Relaxed structures from a DFT study of interstitial O in amorphous InGaZnO4

They can include metastable forms and reference structures, such as a clean host or a free molecule. Learned potentials proposed many of the starting structures, and made any amorphous part.

A periodic cell (24 Ga, 24 In, 97 O and 24 Zn atoms, charge -2), relaxed in r2SCAN:
169
Lattice="12.9591 0 0 0 12.9591 0 0 0 12.9591" pbc="T T T"
O 7.619 0.603 0.053
O 10.58 0.742 0.074
O 8.038 9.668 0.178
Zn 1.119 10.226 0.238
O 3.378 5.731 0.298
In 5.405 6.265 0.439
Zn 11.208 9.781 0.507
In 10.256 2.74 0.574
In 12.102 6.909 0.925
O 0.496 0.919 1.082
Zn 11.848 12.73 1.093
O 7.554 6.798 1.191
O 2.746 9.781 1.158
O 9.478 4.526 1.257
O 12.553 10.938 1.361
O 6.638 2.506 1.508
In 2.653 4.182 1.519
Zn 8.687 8.317 1.558
O 10.606 8.286 1.6
In 4.393 11.065 1.568
O 5.907 9.591 1.703
O 9.044 11.811 1.655
O 3.549 12.951 1.697
Ga 7.214 0.792 1.848
Ga 7.529 10.705 1.845
Zn 1.686 12.694 2.142
O 4.137 2.959 2.161
O 0.896 7.079 2.208
O 0.743 3.88 2.285
O 5.584 5.409 2.343
O 6.357 12.178 2.381
O 10.943 2.634 2.591
In 2.352 8.412 2.615
Ga 5.856 3.589 2.785
O 11.723 5.85 2.808
Ga 3.738 1.368 2.918
In 12.873 2.059 3.025
Ga 7.532 6.088 2.97
O 8.511 1.126 3.137
O 4.168 7.65 3.132
O 11.768 12.733 3.136
Ga 0.614 5.509 3.185
O 8.087 9.507 3.177
In 10.062 4.466 3.289
Ga 12.498 11.008 3.298
Zn 9.861 12.685 3.272
O 1.37 11.241 3.351
O 1.948 1.322 3.496
O 2.722 5.236 3.524
Zn 10.811 7.559 3.543
O 7.697 4.246 3.577
O 9.236 6.429 3.604
In 5.705 8.968 3.698
O 4.266 10.723 3.824
Ga 4.491 5.957 3.879
O 5.136 1.284 4.149
O 11.57 9.573 4.07
O 6.546 7.026 4.259
Zn 5.331 12.266 4.351
O 5.185 4.147 4.549
Zn 9.409 9.934 4.549
O 1.889 8.927 4.615
Ga 2.457 10.839 4.883
In 7.822 1.303 4.989
O 0.505 5.305 5.027
O 9.63 11.771 5.04
O 12.876 1.751 5.124
Ga 1.675 1.145 5.436
O 10.734 4.042 5.367
Zn 7.009 4.602 5.354
O 2.954 12.631 5.393
O 11.361 7.187 5.527
In 2.387 4.7 5.643
O 3.957 6.233 5.74
O 6.77 12.595 5.675
O 8.816 8.558 5.812
O 5.631 8.895 5.809
In 12.818 8.952 5.786
O 2.703 2.663 5.929
Ga 11.839 5.411 5.868
O 0.534 10.945 5.895
In 4.809 2.518 5.979
Zn 11.327 2.269 6.127
Ga 7.14 7.821 6.076
O 6.975 2.775 6.151
In 3.032 8.093 6.232
O 9.443 1.349 6.43
O 3.273 10.185 6.639
O 6.943 6 6.694
Ga 9.742 12.412 6.739
Ga 10.178 7.895 6.844
O 1.138 7.877 7.06
O 1.281 0.363 7.279
O 11.268 9.322 7.254
Ga 0.027 11.905 7.325
O 4.756 0.974 7.446
In 3.36 12.216 7.428
Ga 5.206 5.95 7.481
Ga 6.443 12.716 7.467
O 4.734 4.146 7.594
O 11.356 12.716 7.581
Zn 8.127 2.379 7.712
O 2.03 5.054 7.728
O 12.164 5.47 7.667
In 5.173 9.475 7.861
O 4.2 7.46 8
O 7.087 8.53 7.999
O 8.538 11.705 7.999
O 12.389 2.453 8.092
O 5.322 11.481 8.125
O 9.597 6.812 8.172
Zn 8.034 5.699 8.472
In 0.806 6.579 8.608
O 7.111 0.986 8.662
Zn 1.322 1.712 8.666
Ga 3.254 4.162 8.734
Zn 8.286 9.865 8.708
O 8.379 3.853 8.829
Ga 12.172 4.087 8.834
Zn 11.695 9.61 9.132
O 0.007 11.087 9.051
Zn 11.568 0.967 9.164
O 6.153 6.079 9.239
O 2.938 2.468 9.31
O 2.68 12.258 9.374
In 4.953 1.573 9.506
Zn 8.546 0.033 9.598
O 9.845 1.476 9.74
O 12.275 7.735 9.751
O 4.216 9.477 9.801
O 9.887 9.311 9.944
O 10.813 4.433 10.055
O 0.448 4.682 10.115
Zn 6.985 7.662 10.143
Ga 9.388 3.21 10.212
O 3.812 5.173 10.22
In 10.291 7.117 10.158
In 4.021 7.445 10.164
Ga 1.065 12.019 10.232
O 0.308 0.814 10.392
O 1.977 7.121 10.381
Zn 5.831 4.673 10.539
O 7.297 9.511 10.551
O 5.015 0.007 10.77
O 5.949 2.804 10.766
O 8.422 6.509 10.779
In 3.869 11.236 10.832
O 8.281 11.954 11.18
Zn 0.472 7.769 11.358
Ga 8.877 10.111 11.412
Ga 12.026 4.872 11.561
In 2.177 5.157 11.578
O 1.808 11.251 11.703
O 5.408 7.629 11.792
O 8.815 3.3 11.937
Zn 6.435 12.488 11.887
In 0.625 1.963 12.24
O 10.77 6.214 12.155
O 11.939 3.21 12.338
O 10.355 10.938 12.251
O 6.538 4.852 12.383
O 0.379 5.924 12.444
Zn 6.186 9.335 12.397
Zn 6.854 2.797 12.501
O 2.134 3.289 12.533
O 5.183 11.012 12.506
In 8.594 5.49 12.626
O 12.813 8.739 12.804
Ga 9.254 12.452 12.819

A periodic cell (24 Ga, 24 In, 97 O and 24 Zn atoms, charge -2), relaxed in HSE06:
169
Lattice="12.9591 0 0 0 12.9591 0 0 0 12.9591" pbc="T T T"
O 7.582 0.624 0.047
O 10.557 0.75 0.092
O 8.017 9.675 0.191
Zn 1.131 10.211 0.23
O 3.394 5.709 0.279
In 5.416 6.244 0.422
Zn 11.233 9.778 0.487
In 10.281 2.749 0.567
In 12.121 6.912 0.915
O 0.489 0.93 1.09
Zn 11.841 12.74 1.101
O 9.493 4.52 1.244
O 7.563 6.789 1.188
O 2.736 9.784 1.193
O 12.566 10.942 1.346
O 6.635 2.502 1.526
In 2.668 4.182 1.503
Zn 8.695 8.324 1.553
O 10.621 8.278 1.575
In 4.381 11.062 1.574
O 8.982 11.86 1.649
O 5.894 9.608 1.737
O 3.542 12.942 1.71
Ga 7.224 0.789 1.855
Ga 7.511 10.706 1.854
O 4.139 2.964 2.153
O 0.911 7.081 2.201
Zn 1.68 12.702 2.167
O 0.769 3.888 2.27
O 5.566 5.426 2.335
O 6.344 12.19 2.392
O 10.971 2.658 2.577
In 2.348 8.414 2.635
Ga 5.86 3.611 2.773
O 11.744 5.853 2.787
Ga 3.737 1.377 2.91
In 12.892 2.09 3.018
Ga 7.542 6.108 2.971
O 11.736 12.7 3.127
O 8.496 1.133 3.165
Ga 0.633 5.511 3.172
O 4.152 7.655 3.155
O 8.114 9.516 3.162
In 10.08 4.482 3.268
Ga 12.487 10.994 3.276
Zn 9.836 12.677 3.28
O 1.346 11.251 3.375
O 1.951 1.333 3.496
O 2.721 5.229 3.517
Zn 10.833 7.559 3.53
O 7.69 4.276 3.562
O 9.256 6.43 3.581
In 5.677 8.967 3.709
O 4.248 10.725 3.829
Ga 4.473 5.956 3.871
O 11.587 9.563 4.074
O 5.097 1.283 4.167
O 6.561 7.05 4.25
Zn 5.332 12.27 4.328
O 5.182 4.153 4.538
O 1.882 8.923 4.624
Zn 9.385 9.935 4.572
Ga 2.448 10.832 4.887
In 7.829 1.283 5.015
O 0.514 5.294 5.011
O 12.881 1.746 5.104
O 9.606 11.771 5.055
O 10.752 4.044 5.342
Zn 6.998 4.595 5.343
Ga 1.679 1.153 5.435
O 2.929 12.621 5.411
O 11.374 7.177 5.531
In 2.389 4.713 5.642
O 3.938 6.249 5.73
O 6.75 12.607 5.689
O 8.834 8.537 5.821
O 5.676 8.929 5.803
In 12.816 8.957 5.796
O 2.702 2.68 5.915
Ga 11.855 5.406 5.857
O 0.558 10.923 5.943
In 4.798 2.529 5.965
Zn 11.327 2.262 6.106
O 6.963 2.763 6.143
Ga 7.152 7.826 6.07
In 3.01 8.087 6.249
O 9.439 1.342 6.436
O 3.281 10.161 6.638
O 6.945 6.006 6.681
Ga 10.196 7.873 6.848
Ga 9.756 12.405 6.752
O 1.127 7.868 7.062
O 1.286 0.374 7.286
O 11.275 9.3 7.261
Ga 0.038 11.917 7.337
In 3.326 12.194 7.427
Ga 6.328 12.788 7.447
O 4.717 1.002 7.463
Ga 5.226 5.957 7.492
O 11.384 12.753 7.544
O 4.725 4.164 7.575
Zn 8.105 2.365 7.719
O 2.029 5.064 7.721
O 12.171 5.458 7.656
In 5.185 9.48 7.845
O 4.219 7.463 7.997
O 7.085 8.537 8.002
O 8.653 11.661 8.046
O 12.4 2.459 8.108
O 5.285 11.486 8.089
O 9.604 6.817 8.193
Zn 8.052 5.68 8.455
In 0.799 6.574 8.605
O 7.105 0.957 8.651
Zn 1.318 1.717 8.68
Ga 3.256 4.178 8.721
Zn 8.308 9.847 8.72
O 8.404 3.839 8.824
Ga 12.177 4.092 8.835
Zn 11.693 9.606 9.136
O 12.938 11.114 9.068
Zn 11.565 0.972 9.157
O 6.18 6.061 9.233
O 2.938 2.489 9.308
O 2.667 12.235 9.368
In 4.908 1.571 9.537
Zn 8.549 0.001 9.581
O 12.271 7.723 9.746
O 9.844 1.455 9.753
O 4.24 9.477 9.793
O 9.899 9.299 9.988
O 10.829 4.402 10.061
O 0.451 4.7 10.109
Zn 6.998 7.647 10.148
Ga 9.401 3.192 10.213
O 3.812 5.184 10.208
In 10.289 7.129 10.178
In 4.014 7.457 10.155
Ga 1.061 12.022 10.241
O 0.325 0.818 10.418
O 1.985 7.12 10.364
Zn 5.826 4.665 10.543
O 7.307 9.498 10.563
O 5.933 2.792 10.764
O 8.438 6.513 10.811
In 3.858 11.22 10.824
O 4.993 12.946 10.759
O 8.262 11.957 11.196
Zn 0.466 7.743 11.346
Ga 8.866 10.119 11.432
Ga 12.038 4.87 11.557
In 2.186 5.156 11.569
O 1.818 11.232 11.688
O 5.393 7.617 11.787
O 8.829 3.298 11.934
Zn 6.411 12.479 11.89
O 10.794 6.21 12.144
In 0.634 1.966 12.255
O 11.96 3.212 12.342
O 10.331 10.948 12.277
O 6.55 4.841 12.381
O 0.394 5.919 12.44
Zn 6.18 9.336 12.376
Zn 6.869 2.775 12.5
O 2.135 3.292 12.52
O 5.157 11 12.508
In 8.598 5.477 12.63
O 12.828 8.73 12.791
Ga 9.228 12.471 12.818

A periodic cell (24 Ga, 24 In, 96 O and 24 Zn atoms), relaxed in r2SCAN:
168
Lattice="12.9591 0 0 0 12.9591 0 0 0 12.9591" pbc="T T T"
O 7.591 0.377 0.131
Zn 1.201 10.19 0.227
O 10.432 0.639 0.292
O 3.382 5.724 0.273
In 5.404 6.188 0.396
Zn 11.3 9.8 0.496
In 10.231 2.687 0.654
Zn 8.786 8.208 0.763
In 12.107 6.909 0.922
O 7.575 6.784 1.109
O 2.832 9.725 1.142
O 0.465 0.967 1.151
Zn 11.87 12.741 1.157
O 9.526 4.543 1.259
O 12.642 10.96 1.289
O 6.693 2.537 1.46
In 2.649 4.215 1.541
O 10.509 8.312 1.467
In 4.389 11.09 1.585
O 3.536 0.019 1.675
O 6.102 9.589 1.683
O 8.984 11.37 1.687
Ga 7.123 0.817 1.867
O 4.187 3.003 2.128
O 0.948 7.055 2.15
Zn 1.686 12.728 2.172
O 0.734 3.948 2.308
O 5.622 5.448 2.328
Ga 7.382 10.8 2.331
O 6.204 12.266 2.451
In 2.345 8.42 2.641
O 10.941 2.663 2.658
Ga 5.91 3.632 2.76
O 11.699 5.949 2.816
Ga 3.756 1.414 2.877
Ga 7.592 6.16 2.9
In 12.896 2.143 3.048
O 8.497 0.93 3.093
O 4.18 7.654 3.136
Ga 0.582 5.572 3.202
Ga 12.578 10.901 3.227
Zn 9.846 12.456 3.216
O 11.723 12.557 3.176
In 10.084 4.544 3.308
O 1.434 11.215 3.322
O 1.976 1.361 3.493
O 7.754 4.319 3.517
O 2.752 5.233 3.543
Zn 10.753 7.72 3.494
O 9.22 6.544 3.698
O 4.231 10.696 3.806
Ga 4.498 5.947 3.873
In 5.553 9.017 3.858
O 11.898 9.344 3.898
O 7.451 9.956 3.939
O 5.112 1.31 4.15
O 6.572 7.096 4.175
O 5.263 4.175 4.531
Zn 5.114 12.329 4.453
O 1.946 8.886 4.652
Ga 2.42 10.812 4.915
In 8.009 1.067 5.039
O 0.509 5.417 5.048
O 12.918 1.766 5.124
O 9.431 12.05 5.145
Zn 7.109 4.502 5.334
Ga 1.732 1.168 5.422
O 10.764 4.094 5.361
O 3.03 12.614 5.367
Zn 8.107 10.692 5.535
In 2.384 4.729 5.641
O 11.282 7.217 5.552
O 4.004 6.255 5.75
In 12.854 8.911 5.744
O 6.732 12.406 5.714
Ga 7.209 7.661 5.827
In 4.845 2.548 5.948
O 2.734 2.693 5.927
Ga 11.831 5.472 5.894
O 0.582 10.924 5.887
O 7.041 2.633 6.046
Zn 11.4 2.355 6.138
O 5.766 8.803 6.076
In 3.044 8.096 6.33
O 8.582 8.823 6.371
O 9.553 1.465 6.529
O 7.015 5.975 6.65
O 3.308 10.185 6.621
Ga 9.924 12.574 6.837
Ga 10.196 7.95 6.859
O 1.13 7.9 7.11
O 1.357 0.362 7.246
O 11.304 9.369 7.228
Ga 0.127 11.881 7.334
O 4.742 0.993 7.439
In 3.341 12.177 7.441
Ga 5.252 5.959 7.455
Ga 6.308 12.779 7.477
O 4.782 4.144 7.568
O 11.513 12.757 7.647
Zn 8.104 2.399 7.697
O 2.055 5.063 7.723
O 12.162 5.476 7.697
O 8.705 11.662 7.913
O 4.231 7.452 8.043
O 12.419 2.457 8.102
In 5.243 9.452 8.058
O 9.588 6.836 8.161
O 5.277 11.487 8.171
Zn 8.578 9.758 8.344
O 7.146 0.944 8.634
Zn 1.334 1.727 8.632
Zn 8.059 5.691 8.555
In 0.823 6.554 8.621
Ga 3.296 4.168 8.703
O 8.365 3.819 8.873
Ga 12.17 4.08 8.853
O 0.103 11.051 9.049
O 7.019 9.012 9.096
Zn 11.846 9.545 9.078
Zn 11.609 1 9.239
O 6.186 6.082 9.197
O 2.933 2.489 9.305
O 2.691 12.33 9.398
In 4.865 1.536 9.543
Zn 8.534 12.92 9.567
O 9.851 1.388 9.797
O 12.29 7.717 9.768
O 9.922 9.285 9.812
O 4.097 9.455 9.873
O 10.8 4.384 10.078
O 0.44 4.64 10.144
In 10.331 7.033 10.131
Ga 9.385 3.131 10.23
O 3.837 5.15 10.216
In 4.016 7.404 10.179
Ga 1.079 12.045 10.251
O 0.315 0.822 10.428
Zn 5.862 4.633 10.434
O 1.978 7.06 10.395
Zn 7.026 7.641 10.432
O 5.945 2.769 10.729
O 8.457 6.391 10.721
O 4.997 12.947 10.815
In 3.827 11.233 10.86
O 8.193 11.787 11.093
Ga 9.06 10.133 11.192
Zn 0.493 7.71 11.384
Ga 12.02 4.813 11.599
In 2.178 5.106 11.565
O 1.817 11.287 11.728
O 5.451 7.618 11.778
Zn 6.406 12.408 11.893
O 8.804 3.209 11.967
O 10.77 6.198 12.147
O 7.977 9.024 12.178
In 0.633 1.958 12.274
O 6.549 4.834 12.307
O 10.325 10.921 12.274
O 11.895 3.14 12.366
Zn 6.799 2.816 12.459
O 0.371 5.873 12.463
O 5.157 10.957 12.524
O 2.14 3.272 12.575
In 8.622 5.373 12.575
Zn 6.055 9.264 12.669
O 12.853 8.719 12.81
Ga 9.175 12.304 12.93
